Relaxed structures from a DFT study of an ordered monolayer of the phosphonic acid C8H19O3P (R-PO(OH)2 → RPO3H* + ½ H2, R = octyl) on bare Co(0001)

They can include metastable forms, forms that only their symmetry keeps from distorting, and reference structures, such as a clean host or a free molecule. Many lattices were held, and may come from another functional. Learned potentials proposed many of the starting structures, and made any amorphous part.

A slab (8 C, 16 Co, 18 H, 3 O and 1 P atoms, net moment 26.7 μB), relaxed in rev-vdW-DF2 with the first 8 atoms held:
46
Lattice="-4.9267 0 0 0 -4.2666 0 0 0 42" pbc="T T F"
Co -2.463 -2.844 1
Co 0 -2.844 1
Co -3.695 -0.711 1
Co -1.232 -0.711 1
Co -3.695 -3.555 3.001
Co -1.232 -3.555 3.001
Co -2.463 -1.422 3.001
Co 0 -1.422 3.001
Co -4.923 -2.837 5.049
Co -2.471 -2.847 5.012
Co -3.709 -0.712 5.046
Co -1.229 -0.723 5.038
Co -1.228 -3.556 6.929
Co -3.676 -3.552 6.966
Co -2.457 -1.449 6.956
Co -0.011 -1.387 7.046
O -2.854 -2.881 8.713
O -4.766 -1.247 9.132
P -3.823 -2.294 9.776
H -4.813 -0.009 9.861
O -4.696 -3.411 10.449
H -2.38 -0.661 10.708
C -2.818 -1.598 11.098
H -1.975 -2.304 11.221
H -4.415 -0.707 12.271
C -3.548 -1.372 12.427
H -3.949 -2.335 12.792
H -2.173 -4.101 13.095
C -2.635 -0.76 13.491
H -1.795 -1.45 13.705
H -4.214 -4.006 14.556
C -3.388 -0.443 14.783
H -3.876 -1.365 15.158
H -2.003 -3.21 15.508
C -2.511 -4.119 15.887
H -1.703 -0.568 16.139
H -4.098 -3.046 16.893
C -3.301 -3.773 17.149
H -3.829 -0.412 17.509
H -1.908 -2.308 17.915
C -2.445 -3.205 18.28
H -1.662 -3.938 18.55
H -4.047 -2.107 19.275
C -3.266 -2.847 19.519
H -3.772 -3.737 19.928
H -2.638 -2.422 20.317

A slab (8 C, 16 Co, 18 H, 3 O and 1 P atoms, net moment 26.7 μB), relaxed in rev-vdW-DF2 with the first 8 atoms held:
46
Lattice="-4.9267 0 0 0 -4.2666 0 0 0 42" pbc="T T F"
Co -2.463 -2.844 1
Co 0 -2.844 1
Co -3.695 -0.711 1
Co -1.232 -0.711 1
Co -3.695 -3.555 3.001
Co -1.232 -3.555 3.001
Co -2.463 -1.422 3.001
Co 0 -1.422 3.001
Co -2.457 -2.848 5.016
Co -0.004 -2.835 5.048
Co -3.7 -0.723 5.038
Co -1.219 -0.712 5.047
Co -3.699 -3.558 6.929
Co -1.251 -3.551 6.965
Co -4.92 -1.386 7.042
Co -2.473 -1.448 6.96
O -2.086 -2.843 8.7
O -0.172 -1.218 9.134
P -1.124 -2.259 9.773
H -0.134 -4.242 9.863
O -0.261 -3.38 10.452
H -2.58 -0.629 10.693
C -2.141 -1.564 11.088
H -2.981 -2.274 11.204
H -0.558 -0.668 12.279
C -1.426 -1.334 12.424
H -1.03 -2.295 12.798
H -2.809 -4.06 13.067
C -2.357 -0.72 13.473
H -3.203 -1.409 13.669
H -0.8 -3.968 14.574
C -1.632 -0.404 14.781
H -1.156 -1.326 15.169
H -3.035 -3.168 15.467
C -2.538 -4.078 15.86
H -3.353 -0.525 16.091
H -0.983 -3.001 16.913
C -1.786 -3.729 17.145
H -1.27 -0.366 17.523
H -3.208 -2.267 17.863
C -2.68 -3.16 18.248
H -3.468 -3.895 18.495
H -1.118 -2.05 19.292
C -1.901 -2.795 19.512
H -1.403 -3.681 19.939
H -2.558 -2.372 20.288

A slab (8 C, 16 Co, 18 H, 3 O and 1 P atoms, net moment 26.9 μB), relaxed in rev-vdW-DF2 with the first 8 atoms held:
46
Lattice="2.4633 4.2666 0 -4.9267 0 0 0 0 42" pbc="T T F"
Co -2.463 1.422 1
Co 0 1.422 1
Co -1.232 3.555 1
Co 1.232 3.555 1
Co -3.695 0.711 3.001
Co -1.232 0.711 3.001
Co -2.463 2.844 3.001
Co 0 2.844 3.001
Co -2.457 1.437 5.043
Co 0 1.414 5.029
Co -1.24 3.546 5.032
Co 1.241 3.556 5.044
Co -3.686 0.697 6.935
Co -0.01 2.822 6.941
Co -1.24 0.715 6.984
Co -2.478 2.863 7.038
O -2.297 0.316 8.719
O -2.57 2.828 9.169
H -4.661 0.174 9.615
P -2.829 1.409 9.675
O 0.531 1.123 9.848
C -2.174 1.222 11.345
H -1.088 1.383 11.293
H 0.274 3.322 11.299
H -2.603 2.048 11.942
C -0.046 4.134 11.977
H -1.143 4.034 12.075
H 1.707 4.021 13.245
H 0.503 1.796 13.393
C 0.605 3.96 13.35
H -2.141 0.544 14.002
C 0.231 2.652 14.042
H -0.87 2.601 14.155
H -2.937 2.536 15.298
C 0.888 2.486 15.412
H -4.133 0.325 15.488
C 0.512 1.188 16.122
H 0.616 3.346 16.053
H -0.589 1.136 16.228
H -2.666 1.082 17.388
C -3.766 1.041 17.499
H -1.422 3.134 17.623
H 0.889 1.912 18.123
C -1.699 4.02 18.216
H 2.138 3.979 18.381
H -1.209 3.934 19.199

A slab (8 C, 20 Co, 18 H, 3 O and 1 P atoms, net moment 33 μB), relaxed in rev-vdW-DF2 with the first 10 atoms held:
50
Lattice="-6.1583 -2.1333 0 0 -4.2666 0 0 0 42" pbc="T T F"
Co -3.695 -4.978 1
Co -4.927 -2.844 1
Co -2.463 -2.844 1
Co 0 -2.844 1
Co -1.232 -0.711 1
Co -4.927 -5.689 3.001
Co -3.695 -3.555 3.001
Co -1.232 -3.555 3.001
Co -2.463 -1.422 3.001
Co 0 -1.422 3.001
Co -3.702 -4.983 5.022
Co -2.448 -2.854 5.036
Co -4.925 -2.848 5.03
Co -0.007 -2.847 5.059
Co -1.222 -0.696 5.05
Co -3.687 -3.581 6.948
Co -2.457 -1.405 6.929
Co -4.894 -5.72 6.977
Co -6.147 -3.549 6.975
Co -1.259 -3.512 7.06
O -5.288 -2.796 8.696
O -1.055 -3.313 9.146
P -0.08 -0.068 9.776
H -1.071 -2.039 9.915
H -4.671 -4.889 10.486
O -0.897 -1.196 10.5
C -5.213 -5.687 11.026
H -3.595 -2.87 10.99
C -4.22 -2.345 11.738
H -5.877 -5.188 11.753
H -2.768 -5.064 12.09
H -4.768 -3.119 12.303
H -1.771 -3.063 12.718
C -3.314 -1.551 12.681
H -3.937 -5.259 13.407
C -2.308 -2.416 13.438
H -0.716 -0.966 13.526
H -2.843 -3.104 14.119
C -1.295 -1.593 14.232
H -5.973 -5.296 14.423
H -1.831 -0.887 14.893
H -4.904 -3.107 15.09
C -0.334 -2.433 15.073
C -5.457 -3.726 15.821
H -0.913 -3.037 15.798
H -3.908 -5.256 16.015
H -5.982 -3.012 16.48
C -4.466 -4.545 16.647
H -3.731 -3.895 17.149
H -4.982 -5.13 17.425

A slab (8 C, 20 Co, 18 H, 3 O and 1 P atoms, net moment 32.9 μB), relaxed in rev-vdW-DF2 with the first 10 atoms held:
50
Lattice="-6.1583 -2.1333 0 0 -4.2666 0 0 0 42" pbc="T T F"
Co -3.695 -4.978 1
Co -4.927 -2.844 1
Co -2.463 -2.844 1
Co 0 -2.844 1
Co -1.232 -0.711 1
Co -4.927 -5.689 3.001
Co -3.695 -3.555 3.001
Co -1.232 -3.555 3.001
Co -2.463 -1.422 3.001
Co 0 -1.422 3.001
Co -3.68 -4.974 5.033
Co -4.915 -2.857 5.012
Co -0.017 -2.856 5.024
Co -1.241 -0.699 5.047
Co -2.451 -2.847 5.08
Co -4.936 -5.696 6.903
Co -6.153 -3.562 6.921
Co -3.736 -3.557 6.989
Co -2.474 -1.417 6.993
Co -1.182 -3.562 7.065
O -2.613 -1.441 8.999
O -1.081 -3.463 9.141
H -3.434 -4.624 9.304
O -3.701 -3.612 9.325
P -2.348 -2.801 9.648
H -3.932 -5.342 11.388
C -2.353 -2.569 11.443
H -4.505 -2.718 11.628
H -1.517 -1.888 11.688
H -2.127 -3.541 11.918
C -3.704 -2.015 11.923
H -5.366 -4.561 13.252
C -3.783 -1.757 13.427
H -5.934 -6.212 13.516
H -2.998 -5.302 13.729
C -5.158 -5.485 13.828
H -3.571 -2.691 13.983
H -0.743 -1.61 15.1
C -5.312 -5.195 15.319
H -1.307 -3.264 15.362
H -4.542 -4.462 15.635
C -0.54 -2.531 15.683
H -5.107 -1.85 15.898
H -2.332 -5.051 16.947
H -2.887 -2.447 17.24
C -0.716 -2.233 17.172
H -6.112 -3.63 17.488
C -2.112 -1.708 17.507
H -0.513 -3.151 17.754
H -2.218 -1.484 18.58

A slab (8 C, 20 Co, 18 H, 3 O and 1 P atoms, net moment 33 μB), relaxed in rev-vdW-DF2 with the first 10 atoms held:
50
Lattice="-6.1583 -2.1333 0 0 -4.2666 0 0 0 42" pbc="T T F"
Co -3.695 -4.978 1
Co -4.927 -2.844 1
Co -2.463 -2.844 1
Co 0 -2.844 1
Co -1.232 -0.711 1
Co -4.927 -5.689 3.001
Co -3.695 -3.555 3.001
Co -1.232 -3.555 3.001
Co -2.463 -1.422 3.001
Co 0 -1.422 3.001
Co -4.912 -2.856 5.022
Co -0.001 -2.852 5.008
Co -1.244 -0.724 5.04
Co -3.666 -4.975 5.063
Co -2.476 -2.833 5.06
Co -4.951 -5.696 6.916
Co -1.215 -3.559 6.938
Co -0.001 -1.43 6.931
Co -3.722 -3.553 7.007
Co -2.427 -1.427 7.082
O -3.977 -3.641 8.965
O -2.266 -1.258 9.103
H -4.491 -2.481 9.606
P -3.449 -4.845 9.792
O -4.689 -5.804 10.009
H -1.389 -3.012 10.884
C -3.121 -4.246 11.457
H -4.014 -3.626 11.656
C -1.836 -3.465 11.786
H -0.233 -0.664 11.84
H -3.221 -5.123 12.116
H -2.128 -2.625 12.439
C -0.797 -4.296 12.548
H -5.5 -4.841 12.703
H -1.319 -0.718 13.239
C -6 -5.563 13.368
H -4.34 -2.679 13.44
H -0.436 -2.824 14.081
C -4.96 -2.098 14.148
H -3.526 -4.762 14.407
H -5.473 -2.851 14.776
C -4.039 -5.52 15.029
H -2.457 -2.717 15.035
H -4.645 -4.948 15.759
C -2.996 -2.09 15.77
H -1.429 -0.575 15.913
H -3.512 -2.797 16.443
C -1.985 -1.268 16.567
H -1.249 -1.917 17.069
H -2.481 -4.929 17.343

A slab (8 C, 24 Co, 18 H, 3 O and 1 P atoms, net moment 39.8 μB), relaxed in rev-vdW-DF2 with the first 12 atoms held:
54
Lattice="-1.2317 6.3999 0 -4.9267 0 0 0 0 42" pbc="T T F"
Co -4.927 1.422 1
Co -2.463 1.422 1
Co -3.695 3.555 1
Co -1.232 3.555 1
Co -4.927 5.689 1
Co -2.463 5.689 1
Co -3.695 0.711 3.001
Co -1.232 0.711 3.001
Co -4.927 2.844 3.001
Co -2.463 2.844 3.001
Co -3.695 4.978 3.001
Co -1.232 4.978 3.001
Co -2.463 1.404 5.05
Co -3.709 3.544 5.026
Co -1.22 3.545 5.026
Co -4.928 5.706 5.035
Co -2.461 5.692 5.021
Co -4.921 1.427 5.089
Co -2.472 2.856 6.919
Co -3.691 4.967 6.923
Co -1.241 4.975 6.925
Co -3.682 0.698 7.043
Co -1.23 0.679 6.997
Co -4.945 2.891 7.049
O -5.103 2.95 9.078
O -1.19 0.563 9.185
O -3.662 0.792 9.173
H -2.188 0.787 9.362
P -4.921 1.545 9.634
C -5.017 1.631 11.428
H -4.445 5.749 11.364
H -1.031 2.179 11.627
H -1.975 5.975 11.658
H -4.198 2.289 11.764
C -0.074 0.289 12.168
C -4.85 6.062 12.345
H -3.07 3.909 12.693
H -2.924 0.422 12.751
H -5.584 4.101 12.862
H -0.508 0.453 13.172
C -4.916 4.866 13.296
C -3.567 4.237 13.628
H -1.831 2.122 13.978
H -2.903 5.004 14.065
H -4.344 2.287 14.181
H -5.401 5.184 14.239
C -3.67 3.058 14.598
C -2.32 2.424 14.923
H -3.063 0.434 15.42
H -1.659 3.186 15.372
H -4.148 3.4 15.537
C -2.422 1.219 15.855
H -1.433 0.774 16.052
H -2.86 1.504 16.825

A slab (8 C, 24 Co, 18 H, 3 O and 1 P atoms, net moment 39.4 μB), relaxed in rev-vdW-DF2 with the first 12 atoms held:
54
Lattice="-7.39 0 0 0 -4.2666 0 0 0 42" pbc="T T F"
Co -4.927 -2.844 1
Co -2.463 -2.844 1
Co 0 -2.844 1
Co -6.158 -0.711 1
Co -3.695 -0.711 1
Co -1.232 -0.711 1
Co -6.158 -3.555 3.001
Co -3.695 -3.555 3.001
Co -1.232 -3.555 3.001
Co -4.927 -1.422 3.001
Co -2.463 -1.422 3.001
Co 0 -1.422 3.001
Co -7.378 -2.858 5.04
Co -2.469 -2.854 5.025
Co -3.709 -0.725 5.038
Co -1.234 -0.72 5.019
Co -4.948 -2.841 5.059
Co -6.142 -0.705 5.066
Co -3.67 -3.569 6.944
Co -0.023 -1.423 6.937
Co -1.249 -3.561 6.953
Co -4.893 -1.429 7.034
Co -2.438 -1.43 6.954
Co -6.192 -3.548 7.056
O -4.517 -1.191 8.973
O -6.252 -3.59 9.066
H -6.644 -2.389 9.814
P -5.58 -0.492 9.833
O -6.723 -1.474 10.298
H -3.424 -2.7 10.557
H -2.747 -0.053 10.77
C -3.419 -3.574 11.233
C -4.829 -4.164 11.359
H -5.529 -3.433 11.805
H -1.415 -1.732 11.967
H -4.814 -0.767 12.04
H -0.785 -3.365 12.175
C -2.893 -3.183 12.616
C -1.474 -2.621 12.621
H -3.579 -2.439 13.069
H -2.936 -4.068 13.281
H -6.942 -0.773 13.445
H -6.269 -2.393 13.656
C -1.005 -2.261 14.033
C -6.987 -1.67 14.091
H -1.717 -1.537 14.478
H -1.052 -3.162 14.675
H -5.041 -4.099 14.899
H -4.38 -1.458 15.195
C -6.536 -1.303 15.505
C -5.123 -0.721 15.548
H -7.251 -0.577 15.935
H -6.589 -2.2 16.15
H -4.834 -0.419 16.567

A slab (8 C, 24 Co, 18 H, 3 O and 1 P atoms, net moment 39.8 μB), relaxed in rev-vdW-DF2 with the first 12 atoms held:
54
Lattice="-1.2317 6.3999 0 -4.9267 0 0 0 0 42" pbc="T T F"
Co -4.927 1.422 1
Co -2.463 1.422 1
Co -3.695 3.555 1
Co -1.232 3.555 1
Co -4.927 5.689 1
Co -2.463 5.689 1
Co -3.695 0.711 3.001
Co -1.232 0.711 3.001
Co -4.927 2.844 3.001
Co -2.463 2.844 3.001
Co -3.695 4.978 3.001
Co -1.232 4.978 3.001
Co -3.688 3.538 5.042
Co -1.239 3.546 5.049
Co -4.925 5.687 5.006
Co -2.462 5.707 5.027
Co -4.938 1.43 5.054
Co -2.445 1.429 5.064
Co -3.687 0.699 6.923
Co -3.698 4.991 6.921
Co -1.225 4.984 6.925
Co -1.216 0.674 7.049
Co -4.929 2.872 6.992
Co -2.476 2.859 7.039
O -1.069 0.61 9.078
O -2.5 2.772 9.179
O -4.973 2.991 9.188
H -3.973 2.77 9.364
P -1.243 2.015 9.641
C -1.141 1.919 11.438
H -2.95 4.204 11.438
H -5.127 1.369 11.628
H -5.417 3.975 11.695
H -1.958 1.255 11.773
C -1.152 3.25 12.2
C -2.532 3.873 12.407
H -3.22 3.105 12.809
H -4.302 6.021 12.793
H -1.786 5.822 12.961
H -0.705 3.07 13.196
C -2.459 5.052 13.38
C -3.804 5.685 13.724
H -4.296 1.411 14.085
H -4.469 4.916 14.157
H -1.787 1.228 14.286
H -1.974 4.714 14.318
C -2.463 0.457 14.701
C -3.811 1.096 15.029
H -4.478 0.333 15.467
H -1.986 0.11 15.638
H -3.053 3.074 15.552
C -3.705 2.291 15.974
H -4.692 2.743 16.169
H -3.277 1.991 16.945

A slab (8 C, 24 Co, 18 H, 3 O and 1 P atoms, net moment 39.5 μB), relaxed in rev-vdW-DF2 with the first 12 atoms held:
54
Lattice="-7.39 0 0 0 -4.2666 0 0 0 42" pbc="T T F"
Co -4.927 -2.844 1
Co -2.463 -2.844 1
Co 0 -2.844 1
Co -6.158 -0.711 1
Co -3.695 -0.711 1
Co -1.232 -0.711 1
Co -6.158 -3.555 3.001
Co -3.695 -3.555 3.001
Co -1.232 -3.555 3.001
Co -4.927 -1.422 3.001
Co -2.463 -1.422 3.001
Co 0 -1.422 3.001
Co -4.923 -2.851 5.034
Co -7.385 -2.85 5.027
Co -6.153 -0.714 5.034
Co -1.246 -0.718 5.041
Co -2.466 -2.832 5.052
Co -3.685 -0.717 5.058
Co -1.212 -3.54 6.946
Co -6.188 -3.584 6.981
Co -3.693 -3.56 6.968
Co -4.959 -1.452 6.976
Co -0.011 -1.422 6.955
Co -2.434 -1.385 7.074
O -4.608 -2.813 8.642
O -2.702 -1.194 9.17
P -3.709 -2.203 9.763
H -2.73 -4.175 9.948
H -5.253 -0.566 10.345
O -2.946 -3.34 10.529
H -6.44 -2.819 10.654
C -4.817 -1.4 10.925
C -5.938 -2.285 11.482
H -0.037 -0.728 11.532
H -4.218 -0.951 11.734
H -5.509 -3.052 12.15
H -1.172 -2.902 12.096
C -6.975 -1.451 12.237
H -2.162 -0.707 12.847
C -0.69 -2.288 12.875
H -6.468 -0.848 13.016
H -3.369 -2.858 13.367
H -0.249 -2.992 13.604
C -1.753 -1.438 13.571
H -4.354 -0.662 14.138
C -2.897 -2.257 14.168
H -1.279 -0.836 14.37
H -5.618 -2.81 14.672
H -2.488 -2.986 14.891
C -3.96 -1.402 14.859
C -5.118 -2.206 15.447
H -3.481 -0.809 15.66
H -5.878 -1.547 15.898
H -4.768 -2.899 16.23
